Relaxed structures from a DFT study of SiCl4 adsorbed on β-Si3N4(10-10) with 4.5 NH2 and 4.5 NH per nm²

They can include metastable forms and reference structures, such as a clean host or a free molecule. Learned potentials proposed many of the starting structures, and made any amorphous part.

A slab (Cl4H30N54Si37), relaxed in r2SCAN+rVV10 with the first 48 atoms held:
125
Lattice="11.5584 0 0 -1.5723 11.451 0 0 0 30" pbc="T T F"
H 10.957 0.417 5
H 8.768 2.325 5
H 6.58 4.234 5
H 4.391 6.143 5
H 2.203 8.051 5
H 0.014 9.96 5
H 4.838 0.961 6.159
H 2.649 2.869 6.159
H 0.461 4.778 6.159
H 9.831 6.686 6.159
H 7.642 8.595 6.159
H 5.454 10.504 6.159
Si 10.872 0.317 6.477
Si 8.683 2.225 6.477
Si 6.495 4.134 6.477
Si 4.306 6.042 6.477
Si 2.118 7.951 6.477
Si -0.071 9.859 6.477
N 5.232 0.477 6.955
N 9.247 0.663 6.975
N 3.044 2.386 6.955
N 7.058 2.571 6.975
N 0.855 4.294 6.955
N 4.87 4.48 6.975
N 10.225 6.203 6.955
N 2.681 6.388 6.975
N 8.037 8.111 6.955
N 0.493 8.297 6.975
N 5.848 10.02 6.955
N 9.863 10.205 6.975
N 0.355 1.511 7.179
N 9.725 3.42 7.179
N 7.536 5.328 7.179
N 5.348 7.237 7.179
N 3.159 9.145 7.179
N 0.971 11.054 7.179
Si 1.998 1.187 7.629
Si -0.191 3.095 7.629
Si 9.18 5.003 7.629
Si 6.991 6.912 7.629
Si 4.803 8.82 7.629
Si 2.614 10.729 7.629
Si 6.138 1.516 7.997
Si 3.95 3.425 7.997
Si 1.761 5.333 7.997
Si -0.427 7.242 7.997
Si 8.943 9.15 7.997
Si 6.754 11.059 7.997
N 5.064 2.51 8.946
N 2.874 4.412 8.939
N 0.687 6.325 8.947
N 10.062 8.234 8.95
N 7.868 10.139 8.946
N 7.248 0.596 8.951
N 2.123 1.284 9.357
N -0.073 3.182 9.358
N 9.293 5.085 9.358
N 7.118 7.005 9.358
N 4.936 8.915 9.352
N 2.742 10.831 9.352
Si 3.26 0.387 10.304
Si 1.055 2.275 10.314
Si 10.424 4.176 10.318
Si 8.244 6.091 10.317
Si 6.072 8.013 10.308
Si 3.894 9.939 10.289
Si 7.394 0.754 10.68
Si 5.207 2.654 10.669
Si 3.009 4.548 10.654
Si 0.809 6.455 10.672
Si 10.186 8.379 10.676
Si 8.006 10.298 10.67
N 9.034 0.429 11.133
N 6.842 2.338 11.145
N 4.646 4.236 11.131
N 2.466 6.136 11.106
N 9.649 9.967 11.127
N 0.281 8.048 11.156
N 4.163 1.45 11.297
N 1.971 3.352 11.28
N -0.224 5.255 11.282
N 9.158 7.167 11.288
N 2.981 8.883 11.328
N 6.965 9.089 11.284
N 4.772 10.999 11.296
N 0.182 1.25 11.406
N 9.543 3.156 11.407
N 7.349 5.076 11.408
N 5.167 6.98 11.39
N 0.796 10.797 11.378
Si 3.523 7.319 11.742
Si 1.36 9.224 11.767
Si 10.102 1.575 11.88
Si 7.913 3.49 11.881
Si 5.71 5.386 11.852
Si -0.847 11.117 11.857
H 4.412 1.083 12.205
H 2.086 3.084 12.246
H -0.193 5.095 12.281
H 9.267 6.916 12.261
H 6.96 8.923 12.28
H 4.844 10.734 12.272
N 5.554 5.127 13.54
N 3.336 7.108 13.525
N -0.894 10.769 13.544
N 10.046 1.256 13.566
N 7.869 3.208 13.576
N 1.405 9.181 13.568
H 3.012 6.155 13.68
H 1.798 10.09 13.825
H 4.266 7.14 13.939
H 0.427 9.249 13.88
H 9.728 10.807 13.929
H 9.14 1.429 13.986
H 6.977 3.399 14.012
H 4.757 4.677 13.958
H 10.76 1.69 14.135
H 8.598 3.655 14.117
H 6.095 5.623 14.233
H -0.298 11.315 14.156
Cl 0.673 6.557 14.483
Cl 3.991 9.586 14.761
Si 2.3 8.067 14.865
Cl 3.322 6.811 16.305
Cl 1.22 9.14 16.375

A slab (Cl4H30N54Si37), relaxed in r2SCAN+rVV10 with the first 48 atoms held:
125
Lattice="11.5584 0 0 -1.5723 11.451 0 0 0 30" pbc="T T F"
H 10.957 0.417 5
H 8.768 2.325 5
H 6.58 4.234 5
H 4.391 6.143 5
H 2.203 8.051 5
H 0.014 9.96 5
H 4.838 0.961 6.159
H 2.649 2.869 6.159
H 0.461 4.778 6.159
H 9.831 6.686 6.159
H 7.642 8.595 6.159
H 5.454 10.504 6.159
Si 10.872 0.317 6.477
Si 8.683 2.225 6.477
Si 6.495 4.134 6.477
Si 4.306 6.042 6.477
Si 2.118 7.951 6.477
Si -0.071 9.859 6.477
N 5.232 0.477 6.955
N 9.247 0.663 6.975
N 3.044 2.386 6.955
N 7.058 2.571 6.975
N 0.855 4.294 6.955
N 4.87 4.48 6.975
N 10.225 6.203 6.955
N 2.681 6.388 6.975
N 8.037 8.111 6.955
N 0.493 8.297 6.975
N 5.848 10.02 6.955
N 9.863 10.205 6.975
N 0.355 1.511 7.179
N 9.725 3.42 7.179
N 7.536 5.328 7.179
N 5.348 7.237 7.179
N 3.159 9.145 7.179
N 0.971 11.054 7.179
Si 1.998 1.187 7.629
Si -0.191 3.095 7.629
Si 9.18 5.003 7.629
Si 6.991 6.912 7.629
Si 4.803 8.82 7.629
Si 2.614 10.729 7.629
Si 6.138 1.516 7.997
Si 3.95 3.425 7.997
Si 1.761 5.333 7.997
Si -0.427 7.242 7.997
Si 8.943 9.15 7.997
Si 6.754 11.059 7.997
N 7.251 0.596 8.949
N 5.061 2.505 8.944
N 0.693 6.319 8.945
N 10.052 8.232 8.942
N 2.877 4.423 8.952
N 7.875 10.144 8.95
N 4.939 8.927 9.349
N 2.733 10.836 9.346
N 2.118 1.279 9.36
N -0.08 3.18 9.36
N 9.294 5.089 9.362
N 7.119 7.006 9.355
Si 3.255 0.379 10.311
Si 1.054 2.276 10.314
Si 10.422 4.179 10.323
Si 8.239 6.09 10.317
Si 6.075 8.021 10.3
Si 3.885 9.946 10.282
Si 7.393 0.748 10.677
Si 5.201 2.642 10.667
Si 3.011 4.554 10.678
Si 0.818 6.454 10.666
Si 10.181 8.382 10.661
Si 8.014 10.305 10.678
N 9.037 0.435 11.133
N 6.837 2.33 11.143
N 4.652 4.224 11.126
N 0.274 8.049 11.071
N 2.469 6.144 11.188
N 9.656 9.966 11.163
N 4.158 1.442 11.299
N 1.964 3.357 11.283
N -0.216 5.257 11.29
N 9.153 7.17 11.282
N 2.958 8.89 11.298
N 6.975 9.089 11.281
N 4.776 10.994 11.283
N 0.179 1.255 11.406
N 9.538 3.167 11.421
N 7.343 5.077 11.415
N 5.17 6.981 11.364
N 0.801 10.79 11.4
Si 5.695 5.394 11.842
Si 3.538 7.355 11.768
Si 1.341 9.204 11.755
Si 10.1 1.58 11.884
Si 7.897 3.487 11.874
Si -0.837 11.132 11.879
H 4.337 1.104 12.236
H 2.021 3.136 12.267
H -0.088 5.004 12.261
H 9.223 6.944 12.264
H 6.979 8.918 12.275
H 4.672 10.86 12.284
N 5.377 5.228 13.526
H 0.496 7.967 13.507
N 1.122 8.775 13.498
N 10.056 1.254 13.569
N 7.804 3.182 13.563
N 3.59 7.52 13.565
N -0.787 10.87 13.583
H 4.431 8.081 13.721
H 4.933 4.39 13.867
H 0.517 9.525 13.883
H 9.152 1.43 13.992
H 6.892 3.064 13.978
H 3.842 6.605 13.953
H 1.431 0.005 14.103
H 10.768 1.702 14.132
H 9.875 10.898 14.053
H 8.389 3.723 14.185
H 5.963 5.637 14.24
Cl 3.357 10.322 14.398
Cl 1.391 6.269 14.892
Si 2.381 8.313 14.868
Cl 3.873 7.791 16.337
Cl 1.044 9.149 16.323

A slab (Cl4H30N54Si37), relaxed in r2SCAN+rVV10 with the first 48 atoms held:
125
Lattice="11.5584 0 0 -1.5723 11.451 0 0 0 30" pbc="T T F"
H 10.957 0.417 5
H 8.768 2.325 5
H 6.58 4.234 5
H 4.391 6.143 5
H 2.203 8.051 5
H 0.014 9.96 5
H 4.838 0.961 6.159
H 2.649 2.869 6.159
H 0.461 4.778 6.159
H 9.831 6.686 6.159
H 7.642 8.595 6.159
H 5.454 10.504 6.159
Si 10.872 0.317 6.477
Si 8.683 2.225 6.477
Si 6.495 4.134 6.477
Si 4.306 6.042 6.477
Si 2.118 7.951 6.477
Si -0.071 9.859 6.477
N 5.232 0.477 6.955
N 9.247 0.663 6.975
N 3.044 2.386 6.955
N 7.058 2.571 6.975
N 0.855 4.294 6.955
N 4.87 4.48 6.975
N 10.225 6.203 6.955
N 2.681 6.388 6.975
N 8.037 8.111 6.955
N 0.493 8.297 6.975
N 5.848 10.02 6.955
N 9.863 10.205 6.975
N 0.355 1.511 7.179
N 9.725 3.42 7.179
N 7.536 5.328 7.179
N 5.348 7.237 7.179
N 3.159 9.145 7.179
N 0.971 11.054 7.179
Si 1.998 1.187 7.629
Si -0.191 3.095 7.629
Si 9.18 5.003 7.629
Si 6.991 6.912 7.629
Si 4.803 8.82 7.629
Si 2.614 10.729 7.629
Si 6.138 1.516 7.997
Si 3.95 3.425 7.997
Si 1.761 5.333 7.997
Si -0.427 7.242 7.997
Si 8.943 9.15 7.997
Si 6.754 11.059 7.997
N 7.25 0.599 8.945
N 5.063 2.51 8.944
N 2.874 4.417 8.944
N 0.686 6.327 8.943
N 10.055 8.234 8.945
N 7.867 10.142 8.945
N 2.124 1.265 9.359
N -0.068 3.171 9.357
N 9.306 5.083 9.358
N 7.118 6.992 9.359
N 4.929 8.9 9.359
N 2.74 10.806 9.36
Si 3.238 0.341 10.31
Si 1.048 2.247 10.307
Si 10.418 4.157 10.308
Si 8.232 6.067 10.31
Si 6.043 7.975 10.31
Si 3.855 9.882 10.311
Si 7.368 0.722 10.671
Si 5.179 2.631 10.671
Si 2.991 4.539 10.67
Si 0.8 6.447 10.67
Si 10.173 8.357 10.672
Si 7.985 10.265 10.672
N 9.001 0.388 11.146
N 6.812 2.296 11.148
N 2.433 6.111 11.149
N 0.247 8.021 11.146
N 4.622 4.204 11.152
N 9.618 9.932 11.151
N 4.147 1.41 11.309
N 1.949 3.325 11.297
N -0.236 5.23 11.308
N 9.137 7.139 11.309
N 6.946 9.049 11.309
N 4.757 10.957 11.311
N 0.157 1.209 11.373
N 9.526 3.115 11.368
N 7.338 5.023 11.366
N 5.148 6.932 11.368
N 2.962 8.84 11.372
N 0.773 10.749 11.37
Si 10.085 1.541 11.848
Si 7.898 3.449 11.847
Si 5.71 5.359 11.846
Si 3.518 7.264 11.847
Si 1.331 9.174 11.847
Si -0.855 11.086 11.852
H 4.575 0.917 12.084
H 2.302 2.885 12.136
H 0.199 4.731 12.074
H 9.531 6.673 12.117
H 7.333 8.589 12.123
H 5.155 10.489 12.116
N 10.03 1.276 13.556
N 7.849 3.193 13.556
N 5.672 5.112 13.558
N 3.466 6.997 13.558
N 1.279 8.912 13.556
N -0.899 10.834 13.562
H 9.117 1.503 13.938
H 6.947 3.448 13.948
H 4.769 5.362 13.95
H 2.553 7.235 13.937
H 0.37 9.157 13.94
H 9.753 11.079 13.951
H 10.726 1.793 14.081
H 8.571 3.685 14.07
H 6.388 5.624 14.061
H 4.164 7.519 14.076
H 1.983 9.426 14.073
H -0.19 11.349 14.072
Cl 3.27 2.497 14.456
Cl 0.71 4.606 14.631
Si 1.962 3.421 15.689
Cl 0.862 2.012 16.648
Cl 2.973 4.54 17.033
